Relaxed structures: Aea2 Si2CN4(100) on Fm-3m BaTe(100)

3 cells of Si2CN4(100) on 4 of BaTe(100), with [013] along [011]; the film is strained by +0.8% and −3.2% in the plane and +0.4% along its normal. The learned potential PET-MAD placed the film on the substrate, for up to three pairs of terminations. DFT then relaxed up to 6 Å on each side of the interface, with the rest of the substrate held and the rest of the film rigid, and the same atoms of each slab alone.

The interface (24 Ba, 21 C, 84 N, 42 Si and 24 Te atoms), relaxed in r2SCAN+rVV10:
195
Lattice="9.9285 0 0 0 9.9285 0 0 0 51.2" pbc="T T F"
Te 0.005 0.005 6.741
Te 4.969 0.005 6.741
Te 0.005 4.969 6.741
Te 4.969 4.969 6.741
Ba 2.488 2.485 6.821
Ba 7.453 2.485 6.821
Ba 2.488 7.449 6.821
Ba 7.453 7.449 6.821
Ba 0.006 0.006 10.222
Ba 4.971 0.006 10.222
Te 2.486 2.489 10.242
Te 7.45 2.489 10.242
Ba 0.006 4.97 10.222
Ba 4.971 4.97 10.222
Te 2.486 7.453 10.242
Te 7.45 7.453 10.242
Te 0 0 13.744
Te 4.964 0 13.744
Ba 2.482 2.482 13.744
Ba 7.446 2.482 13.744
Te 0 4.964 13.744
Te 4.964 4.964 13.744
Ba 2.482 7.446 13.744
Ba 7.446 7.446 13.744
Ba 0 0 17.254
Ba 4.964 0 17.254
Te 2.482 2.482 17.254
Te 7.446 2.482 17.254
Ba 0 4.964 17.254
Ba 4.964 4.964 17.254
Te 2.482 7.446 17.254
Te 7.446 7.446 17.254
Te 4.964 4.964 20.612
Ba 2.471 2.467 20.697
Ba 7.472 2.461 20.792
Ba 7.456 7.433 20.751
Ba 2.445 7.461 20.772
Te 4.968 9.915 20.785
Te 9.927 4.958 20.857
Te 9.921 9.923 20.863
Ba 4.901 4.969 24.006
Ba 4.947 0.004 24.249
Te 7.471 2.438 24.201
Te 2.642 2.657 24.224
Te 2.419 7.499 24.182
Ba 9.874 5.008 24.425
Te 7.214 7.258 24.46
Ba 0.049 0.083 24.693
N 5.315 5.112 26.62
Si 3.122 2.352 26.805
Si 6.708 5.998 26.758
N 8.762 8.525 26.793
N 4.572 1.395 26.895
N 1.719 1.484 26.878
N 8.188 5.12 26.976
C 5.478 0.726 27.35
C 8.867 4.208 27.417
N 6.405 0.038 27.712
N 3.045 6.474 27.667
N 9.651 3.368 27.777
Si 4.181 5.153 27.83
Si 7.447 8.604 27.835
C 2.207 7.293 27.9
N 3.264 3.679 27.988
N 6.553 7.174 28.05
Si 9.834 8.906 27.983
Si 0.688 1.954 28.069
N 1.391 8.175 28.149
N 9.619 0.643 28.396
N 4.873 5.446 29.431
N 8.422 8.677 29.425
N 1.497 2.228 29.582
Si 2.547 3.551 29.587
Si 5.79 6.881 29.584
Si 8.974 0.343 29.921
N 1.701 4.988 29.963
N 4.852 8.243 30.007
C 3.99 9.079 30.135
C 0.755 5.695 30.182
N 3.173 0.03 30.265
N 6.496 3.365 30.261
C 7.165 2.381 30.402
N 9.768 6.449 30.407
N 7.867 1.406 30.57
Si 1.817 0.966 30.685
Si 5.113 4.285 30.664
Si 8.474 7.471 30.706
N 3.729 3.312 30.833
N 6.993 6.649 30.833
N 0.403 0.038 30.909
N 2.056 1.667 32.225
N 5.366 4.977 32.225
N 8.675 8.286 32.225
Si 3.478 2.587 32.398
Si 6.788 5.897 32.398
Si 0.169 9.206 32.398
N 4.748 1.518 32.744
N 8.057 4.827 32.744
N 1.438 8.137 32.744
C 5.669 0.781 32.931
C 8.979 4.09 32.931
C 2.36 7.4 32.931
N 6.626 0.074 33.099
N 0.007 3.384 33.099
N 3.317 6.693 33.099
Si 0.853 1.939 33.421
Si 4.163 5.248 33.421
Si 7.472 8.558 33.421
N 9.87 0.504 33.589
N 3.251 3.813 33.589
N 6.561 7.123 33.589
N 1.59 2.139 34.972
N 4.899 5.449 34.972
N 8.209 8.758 34.972
Si 9.123 0.267 35.126
Si 2.504 3.576 35.126
Si 5.813 6.886 35.126
N 8.282 1.713 35.45
N 1.663 5.022 35.45
N 4.972 8.332 35.45
C 7.321 2.42 35.624
C 0.702 5.73 35.624
C 4.012 9.039 35.624
N 6.399 3.162 35.812
N 9.708 6.472 35.812
N 3.089 9.781 35.812
Si 1.819 0.92 36.164
Si 5.128 4.229 36.164
Si 8.438 7.539 36.164
N 0.395 0 36.321
N 3.704 3.31 36.321
N 7.014 6.619 36.321
N 2.056 1.667 37.691
N 5.366 4.977 37.691
N 8.675 8.286 37.691
Si 3.478 2.587 37.864
Si 6.788 5.897 37.864
Si 0.169 9.206 37.864
N 4.748 1.518 38.21
N 8.057 4.827 38.21
N 1.438 8.137 38.21
C 5.669 0.781 38.396
C 8.979 4.09 38.396
C 2.36 7.4 38.396
N 6.626 0.074 38.565
N 0.007 3.384 38.565
N 3.317 6.693 38.565
Si 0.853 1.939 38.887
Si 4.163 5.248 38.887
Si 7.472 8.558 38.887
N 9.87 0.504 39.055
N 3.251 3.813 39.055
N 6.561 7.123 39.055
N 1.623 2.136 40.418
N 4.932 5.445 40.418
N 8.242 8.755 40.418
Si 9.144 0.262 40.6
Si 2.525 3.571 40.6
Si 5.835 6.881 40.6
N 8.217 1.633 41
N 1.598 4.943 41
N 4.908 8.252 41
C 7.345 2.442 41.189
C 0.726 5.751 41.189
C 4.036 9.061 41.189
N 6.526 3.299 41.399
N 9.836 6.609 41.399
N 3.217 9.918 41.399
Si 1.843 0.946 41.647
Si 5.152 4.255 41.647
Si 8.462 7.565 41.647
N 0.427 0.009 41.791
N 3.736 3.318 41.791
N 7.046 6.628 41.791
N 1.941 1.832 43.142
N 5.251 5.142 43.142
N 8.56 8.451 43.142
Si 3.326 2.799 43.426
Si 6.635 6.108 43.426
Si 0.016 9.418 43.426
N 6.516 0.295 43.95
C 5.513 0.996 43.94
N 4.602 1.758 43.924
Si 0.46 2.044 43.944
N 9.825 3.605 43.95
C 8.822 4.306 43.94
N 7.911 5.067 43.924
Si 3.77 5.354 43.944
N 3.207 6.914 43.95
C 2.203 7.615 43.94
N 1.292 8.377 43.924
Si 7.079 8.663 43.944
N 9.608 0.742 44.471
N 2.989 4.051 44.471
N 6.298 7.361 44.471

The strained slab of Aea2 Si2CN4(100) alone (21 C, 84 N and 42 Si atoms), relaxed in r2SCAN+rVV10:
147
Lattice="9.9285 0 0 0 9.9285 0 0 0 30.72" pbc="T T F"
N 2.358 1.352 6.526
N 5.668 4.662 6.526
N 8.977 7.971 6.527
C 5.937 0.567 7.029
N 5.216 1.552 7.012
Si 3.667 2.13 7.038
N 0.084 2.963 7.034
C 9.246 3.876 7.031
N 8.525 4.862 7.016
Si 6.976 5.44 7.039
N 3.393 6.272 7.034
C 2.627 7.185 7.03
N 1.906 8.171 7.015
Si 0.357 8.749 7.039
N 6.703 9.582 7.035
Si 1.105 1.687 7.569
Si 4.414 4.997 7.569
Si 7.724 8.306 7.569
N 0.146 0.294 7.859
N 3.456 3.603 7.859
N 6.765 6.913 7.859
N 1.616 2.111 9.2
N 4.925 5.42 9.2
N 8.235 8.73 9.2
Si 9.163 0.223 9.341
Si 2.544 3.533 9.341
Si 5.854 6.842 9.341
N 8.223 1.619 9.555
N 1.603 4.928 9.555
N 4.913 8.237 9.555
C 7.345 2.412 9.804
C 0.726 5.721 9.804
C 4.035 9.031 9.804
N 6.507 3.248 10.034
N 9.817 6.557 10.034
N 3.198 9.867 10.034
Si 1.85 0.914 10.408
Si 5.159 4.223 10.408
Si 8.469 7.532 10.408
N 0.412 0.015 10.585
N 3.721 3.324 10.585
N 7.031 6.633 10.585
N 2.071 1.657 11.943
N 5.381 4.967 11.943
N 8.69 8.276 11.943
Si 3.493 2.577 12.116
Si 6.803 5.886 12.116
Si 0.184 9.196 12.116
N 4.763 1.508 12.462
N 8.073 4.817 12.462
N 1.454 8.127 12.462
C 5.684 0.771 12.649
C 8.994 4.08 12.649
C 2.375 7.39 12.649
N 6.641 0.064 12.817
N 0.022 3.374 12.817
N 3.332 6.683 12.817
Si 0.869 1.929 13.139
Si 4.178 5.238 13.139
Si 7.488 8.548 13.139
N 9.885 0.494 13.307
N 3.266 3.803 13.307
N 6.576 7.113 13.307
N 1.605 2.129 14.69
N 4.915 5.439 14.69
N 8.224 8.748 14.69
Si 9.138 0.257 14.845
Si 2.519 3.566 14.845
Si 5.829 6.875 14.845
N 8.297 1.703 15.169
N 1.678 5.012 15.169
N 4.988 8.322 15.169
C 7.337 2.41 15.342
C 0.718 5.72 15.342
C 4.027 9.029 15.342
N 6.414 3.152 15.53
N 9.723 6.462 15.53
N 3.104 9.771 15.53
Si 1.834 0.91 15.882
Si 5.143 4.219 15.882
Si 8.453 7.529 15.882
N 3.72 3.3 16.04
N 7.029 6.609 16.04
N 0.41 9.918 16.04
N 2.071 1.657 17.409
N 5.381 4.967 17.409
N 8.69 8.276 17.409
Si 3.493 2.577 17.582
Si 6.803 5.886 17.582
Si 0.184 9.196 17.582
N 4.763 1.508 17.928
N 8.073 4.817 17.928
N 1.454 8.127 17.928
C 5.684 0.771 18.115
C 8.994 4.08 18.115
C 2.375 7.39 18.115
N 6.641 0.064 18.283
N 0.022 3.374 18.283
N 3.332 6.683 18.283
Si 0.869 1.929 18.605
Si 4.178 5.238 18.605
Si 7.488 8.548 18.605
N 9.885 0.494 18.773
N 3.266 3.803 18.773
N 6.576 7.113 18.773
N 1.638 2.126 20.136
N 4.948 5.435 20.136
N 8.257 8.745 20.136
Si 9.159 0.252 20.319
Si 2.541 3.561 20.319
Si 5.85 6.87 20.319
N 8.232 1.623 20.718
N 1.613 4.933 20.718
N 4.923 8.242 20.718
C 7.361 2.432 20.907
C 0.742 5.741 20.907
C 4.051 9.051 20.907
N 6.542 3.289 21.117
N 9.851 6.598 21.117
N 3.232 9.908 21.117
Si 1.858 0.936 21.365
Si 5.168 4.245 21.365
Si 8.477 7.555 21.365
N 3.752 3.308 21.51
N 7.061 6.617 21.51
N 0.442 9.927 21.51
N 1.957 1.822 22.86
N 5.266 5.132 22.86
N 8.576 8.441 22.86
Si 3.341 2.789 23.144
Si 6.651 6.098 23.144
Si 0.032 9.408 23.144
N 4.617 1.748 23.642
N 7.927 5.057 23.642
N 1.308 8.367 23.642
N 6.531 0.285 23.668
C 5.528 0.986 23.658
Si 0.476 2.034 23.662
N 9.841 3.595 23.668
C 8.838 4.296 23.658
Si 3.785 5.343 23.662
N 3.222 6.904 23.668
C 2.219 7.605 23.658
Si 7.095 8.653 23.662
N 9.623 0.732 24.189
N 3.004 4.041 24.189
N 6.314 7.351 24.189
